Relaxed structures: Fm-3m Au(111) on C2/m Ga4GeO8(20-1)

3 cells of Au(111) on 1 of Ga4GeO8(20-1), with [10-1] along [010]; the film is strained by +3.4% and +2.2% in the plane and −3.6% along its normal. The learned potential PET-MAD placed the film on the substrate, for up to three pairs of terminations. DFT then relaxed up to 6 Å on each side of the interface, with the rest of the substrate held and the rest of the film rigid, and the same atoms of each slab alone.

The interface (15 Au, 12 Ga, 3 Ge and 24 O atoms), relaxed in r2SCAN+rVV10:
54
Lattice="3.0071 0 0 -1.5036 7.7177 0 0 0 43.2" pbc="T T F"
O -0.001 1.101 6.544
Ga 1.504 0.914 7.422
O -0.003 7.093 8.573
O 1.503 2.364 8.777
O 1.502 4.853 8.898
Ga -0.002 3.654 8.999
Ge 1.501 6.587 9.635
O -0.002 0.536 10.46
Ga 1.501 1.663 10.721
O -0.002 6.036 10.799
O 0 3.112 10.866
Ga 0 4.625 11.975
O 1.504 1.536 12.663
O 1.504 4.574 12.995
Ga 0 1.448 13.689
O 1.504 7.622 14.699
O 0 2.938 14.826
Ga 1.504 4.31 14.921
O 0 5.459 15.24
Ge 0 7.182 15.863
O 1.504 1.186 16.486
Ga 0 2.336 16.805
O 1.504 3.707 16.9
O 1.504 6.741 17.027
Ga 1.504 5.198 18.037
O 0 2.072 18.731
O 0 5.11 19.063
Ga 1.504 1.998 19.748
O 1.504 0.571 20.906
O 1.503 3.506 20.879
Ga -0.001 4.945 20.994
O 1.502 6.07 21.282
Ge 0 0.04 22.065
O 0 1.768 22.799
Ga 1.503 2.956 22.76
O -0.001 4.261 22.971
O 0 7.258 23.143
Ga -0.001 5.723 24.238
O 1.503 5.567 25.157
Au 1.488 0.485 27.445
Au -0.011 2.955 27.416
Au 1.478 5.544 27.526
Au 1.497 3.829 29.746
Au -0.006 6.436 29.745
Au -0.007 1.269 29.769
Au 1.521 2.115 32.03
Au 0.017 4.688 32.03
Au 1.521 7.26 32.03
Au 1.522 0.394 34.309
Au 0.018 2.966 34.309
Au 1.522 5.539 34.309
Au 0.021 1.25 36.636
Au 1.524 3.822 36.636
Au 0.021 6.395 36.636

The slab of C2/m Ga4GeO8(20-1) alone (12 Ga, 3 Ge and 24 O atoms), relaxed in r2SCAN+rVV10:
39
Lattice="3.0071 0 0 -1.5036 7.7177 0 0 0 32" pbc="T T F"
O -0.001 1.101 6.678
Ga 1.504 0.914 7.557
O -0.003 7.093 8.707
O 1.503 2.364 8.911
O 1.502 4.853 9.032
Ga -0.002 3.654 9.133
Ge 1.501 6.587 9.769
O -0.002 0.536 10.594
Ga 1.501 1.663 10.855
O -0.002 6.036 10.933
O 0 3.112 11
Ga 0 4.625 12.109
O 1.504 1.536 12.797
O 1.504 4.574 13.129
Ga 0 1.448 13.823
O 1.504 7.622 14.833
O 0 2.938 14.96
Ga 1.504 4.31 15.055
O 0 5.459 15.374
Ge 0 7.182 15.997
O 1.504 1.186 16.62
Ga 0 2.336 16.939
O 1.504 3.707 17.034
O 1.504 6.741 17.161
Ga 1.504 5.198 18.171
O 0 2.072 18.865
O 0 5.11 19.197
Ga 1.504 2.008 19.884
O 1.503 3.526 20.992
O 1.503 0.601 21.058
Ga -0.001 4.978 21.139
O 1.503 6.104 21.396
Ge 0 0.054 22.223
O 0 1.792 22.946
Ga 1.503 2.989 22.862
O 0 4.281 23.078
O 0 7.264 23.281
Ga 0 5.728 24.434
O 1.503 5.542 25.31

The strained slab of Fm-3m Au(111) alone (15 Au atoms), relaxed in r2SCAN+rVV10:
15
Lattice="3.0071 0 0 -1.5036 7.7177 0 0 0 22.4" pbc="T T F"
Au 1.482 0.452 6.624
Au -0.023 3.024 6.624
Au 1.482 5.596 6.624
Au -0.02 1.291 8.922
Au 1.483 3.863 8.922
Au -0.02 6.436 8.922
Au 1.496 2.133 11.198
Au -0.007 4.705 11.198
Au 1.496 7.278 11.198
Au 1.497 0.412 13.477
Au -0.006 2.984 13.477
Au 1.497 5.557 13.477
Au -0.004 1.268 15.803
Au 1.499 3.84 15.803
Au -0.004 6.413 15.803
